Relaxed crystal structures

Cu6GeMoS8 (F-43m), relaxed in r2SCAN:
{"group": "F-43m", "cell": {"a": 10.502}, "sites": [["Cu", "24f", 0.2492, 0, 0], ["Ge", "4c", 0.25, 0.25, 0.25], ["Mo", "4d", 0.75, 0.75, 0.75], ["S", "16e", 0.1264, 0.1264, 0.1264], ["S", "16e", 0.6263, 0.6263, 0.6263]]}

Ba2Cu2ThS5 (C2/m), relaxed in r2SCAN:
{"group": "C2/m", "cell": {"a": 13.659, "b": 4.128, "c": 9.439, "beta": 115.47}, "sites": [["Th", "2a", 0, 0, 0], ["Ba", "4i", 0.8242, 0, 0.3098], ["Cu", "4i", 0.5528, 0, 0.2986], ["S", "4i", 0.3867, 0, 0.0693], ["S", "4i", 0.1454, 0, 0.3127], ["S", "2d", 0, 0.5, 0.5]]}

K2Cu2ThS4 (C2/m), relaxed in r2SCAN:
{"group": "C2/m", "cell": {"a": 14.535, "b": 4.013, "c": 7.616, "beta": 110.19}, "sites": [["Th", "2a", 0, 0, 0], ["K", "4i", 0.8623, 0, 0.4341], ["Cu", "4i", 0.3184, 0, 0.0119], ["S", "4i", 0.4767, 0, 0.2376], ["S", "4i", 0.2028, 0, 0.1731]]}

Sr2Cu2ThS5 (C2/m), relaxed in r2SCAN:
{"group": "C2/m", "cell": {"a": 13.063, "b": 4.033, "c": 9.365, "beta": 114.39}, "sites": [["Th", "2a", 0, 0, 0], ["Sr", "4i", 0.8307, 0, 0.3186], ["Cu", "4i", 0.5583, 0, 0.2988], ["S", "4i", 0.3839, 0, 0.0804], ["S", "4i", 0.156, 0, 0.3108], ["S", "2d", 0, 0.5, 0.5]]}

SrCu2ThS4 (P2/m), relaxed in r2SCAN:
{"group": "P2/m", "cell": {"a": 6.237, "b": 4.074, "c": 7.452, "beta": 92.11}, "sites": [["Th", "1a", 0, 0, 0], ["Sr", "1f", 0, 0.5, 0.5], ["Cu", "2n", 0.6286, 0.5, 0.1565], ["S", "2n", 0.2558, 0.5, 0.1513], ["S", "2m", 0.7435, 0, 0.2943]]}

SrCu2ThS4 (C2/m), relaxed in r2SCAN:
{"group": "C2/m", "cell": {"a": 14.373, "b": 4.098, "c": 7.395, "beta": 118.15}, "sites": [["Th", "2a", 0, 0, 0], ["Sr", "2d", 0, 0.5, 0.5], ["Cu", "4i", 0.6871, 0, 0.0251], ["S", "4i", 0.6216, 0, 0.2579], ["S", "4i", 0.8701, 0, 0.186]]}

Ba2Cu2HfS5 (C2/m), relaxed in r2SCAN:
{"group": "C2/m", "cell": {"a": 13.672, "b": 3.94, "c": 9.187, "beta": 116.06}, "sites": [["Hf", "2a", 0, 0, 0], ["Ba", "4i", 0.8219, 0, 0.2981], ["Cu", "4i", 0.5511, 0, 0.292], ["S", "4i", 0.3918, 0, 0.0535], ["S", "4i", 0.1417, 0, 0.2961], ["S", "2d", 0, 0.5, 0.5]]}

LaCuS2 (P21/c), relaxed in r2SCAN:
{"group": "P2_1/c", "cell": {"a": 6.616, "b": 7.312, "c": 6.93, "beta": 98.05}, "sites": [["La", "4e", 0.3102, 0.0534, 0.1989], ["Cu", "4e", 0.074, 0.6613, 0.0496], ["S", "4e", 0.0846, 0.3827, 0.2753], ["S", "4e", 0.5921, 0.274, -0.0016]]}

CuScS2 (C2/m), relaxed in r2SCAN:
{"group": "I2/m", "cell": {"a": 12.094, "b": 3.73, "c": 6.44, "beta": 90}, "sites": [["Sc", "4i", 0.7478, 0, 0.5035], ["Cu", "4i", 0.0574, 0, 0.1764], ["S", "4i", 0.8684, 0, 0.1664], ["S", "4i", 0.6286, 0, 0.8348]]}

YCu2ScS4 (P2/m), relaxed in r2SCAN:
{"group": "P2/m", "cell": {"a": 6.066, "b": 3.819, "c": 6.724, "beta": 90.29}, "sites": [["Sc", "1a", 0, 0, 0], ["Y", "1f", 0, 0.5, 0.5], ["Cu", "2n", 0.6161, 0.5, 0.1694], ["S", "2n", 0.237, 0.5, 0.1568], ["S", "2m", 0.7509, 0, 0.3176]]}

Cu3VS4 (P-43m), relaxed in r2SCAN:
{"group": "P-43m", "cell": {"a": 5.377}, "sites": [["V", "1a", 0, 0, 0], ["Cu", "3d", 0.5, 0, 0], ["S", "4e", 0.2366, 0.2366, 0.2366]]}

YCu2ScS4 (P21/m), relaxed in r2SCAN:
{"group": "P2_1/m", "cell": {"a": 13.071, "b": 3.858, "c": 6.169, "beta": 89.44}, "sites": [["Y", "2e", 0.1393, 0.25, 0.0007], ["Sc", "2e", 0.6286, 0.25, 0.5049], ["Cu", "2e", 0.4555, 0.25, 0.1148], ["Cu", "2e", 0.9497, 0.25, 0.377], ["S", "2e", 0.2994, 0.25, 0.2785], ["S", "2e", 0.7861, 0.25, 0.2499], ["S", "2e", 0.9617, 0.25, 0.7539], ["S", "2e", 0.459, 0.25, 0.7361]]}

YCu2ScS4 (Pm), relaxed in r2SCAN:
{"group": "Pm", "cell": {"a": 6.047, "b": 3.823, "c": 6.63, "beta": 89.9}, "sites": [["Sc", "1a", 0, 0, 0], ["Y", "1b", -0.0051, 0.5, 0.4993], ["Cu", "1b", 0.3989, 0.5, 0.8334], ["Cu", "1a", 0.3875, 0, 0.3293], ["S", "1b", 0.2603, 0.5, 0.1594], ["S", "1a", 0.27, 0, 0.6706], ["S", "1b", 0.7752, 0.5, 0.8486], ["S", "1a", 0.7629, 0, 0.316]]}
